Relaxed surfaces of CuGaTe2 (I-42d)

Miller indices refer to the conventional cell with roughly a = 6.0 Å, c = 11.9 Å. A slab's termination, or an adsorbate's site, needn't be the most stable one. Unless it was free, the lattice is the bulk crystal's, which may come from another functional.

A (001) slab (12 Cu, 12 Ga and 24 Te atoms), relaxed in r2SCAN:
48
Lattice="6.0319 0 0 0 12.0637 0 0 0 32.2863" pbc="T T F"
Te 4.131 2.183 7.159
Te 2.137 4.271 7.248
Ga 0.109 3.166 8.691
Ga 4.753 7.814 8.846
Cu 3.457 0.6 8.95
Cu 3.01 5.939 8.984
Te 4.525 10.569 9.887
Te 1.415 7.613 10.047
Te 1.489 1.505 10.212
Te 4.621 4.562 10.356
Cu 3.06 9.115 11.44
Ga 5.958 11.94 11.61
Cu 3.032 2.976 11.669
Ga 0.181 6.101 11.78
Te 4.551 1.53 13.146
Te 4.526 7.663 13.098
Te 1.553 10.453 13.085
Te 1.599 4.442 13.221
Cu 0.013 2.999 14.641
Cu 0.04 9.053 14.613
Ga 3.016 12.042 14.634
Ga 3.094 6.065 14.668
Te 1.462 1.508 16.143
Te 1.462 7.54 16.143
Te 4.639 10.556 16.127
Te 4.639 4.523 16.159
Cu 0.013 0.017 17.645
Ga 3.094 9.015 17.618
Ga 3.016 3.037 17.652
Cu 0.04 6.026 17.673
Te 4.551 1.486 19.14
Te 1.599 10.638 19.066
Te 1.553 4.627 19.201
Te 4.526 7.416 19.188
Ga 0.181 8.979 20.506
Cu 3.032 0.04 20.618
Ga 5.958 3.14 20.677
Cu 3.06 5.964 20.846
Te 4.621 10.518 21.931
Te 1.489 1.511 22.074
Te 1.415 7.467 22.239
Te 4.525 4.511 22.399
Cu 3.457 2.416 23.336
Cu 3.01 9.141 23.303
Ga 4.753 7.266 23.441
Ga 0.109 11.913 23.595
Te 2.137 10.808 25.038
Te 4.131 0.833 25.127

A (110) slab (10 Cu, 10 Ga and 20 Te atoms), relaxed in r2SCAN with the first 16 atoms held:
40
Lattice="7.3686 0 0 -2.431 6.9561 0 0 0 33.5489" pbc="T T F"
Te 2.506 6.126 13.528
Cu 0 0 13.576
Te -0.018 2.57 13.623
Ga 2.469 3.478 13.576
Ga 3.684 0 15.708
Cu -1.216 3.478 15.708
Te -1.234 6.048 15.66
Te 3.721 2.647 15.756
Ga 0 0 17.841
Te 0.037 2.647 17.793
Cu 2.469 3.478 17.841
Te 2.451 6.048 17.889
Te 3.666 2.57 19.926
Cu 3.684 0 19.973
Ga -1.216 3.478 19.973
Te -1.178 6.126 20.021
Te 3.634 2.726 6.868
Te -1.299 6.141 7.11
Ga 3.361 0.389 7.765
Cu 5.747 3.7 7.762
Cu 2.583 3.35 9.137
Ga 7.32 0.01 9.312
Te 0.072 2.653 9.287
Te 2.44 5.969 9.373
Te 3.679 2.579 11.37
Cu 1.244 6.953 11.437
Ga -1.202 3.49 11.45
Te -1.195 6.136 11.489
Ga 2.482 3.49 22.099
Te 2.489 6.136 22.06
Cu 4.928 6.953 22.112
Te -0.006 2.579 22.178
Ga 3.636 0.01 24.237
Te -1.244 5.969 24.176
Te 3.756 2.653 24.262
Cu -1.102 3.35 24.412
Ga 7.045 0.389 25.784
Cu 2.063 3.7 25.787
Te 2.385 6.141 26.439
Te -0.05 2.726 26.681
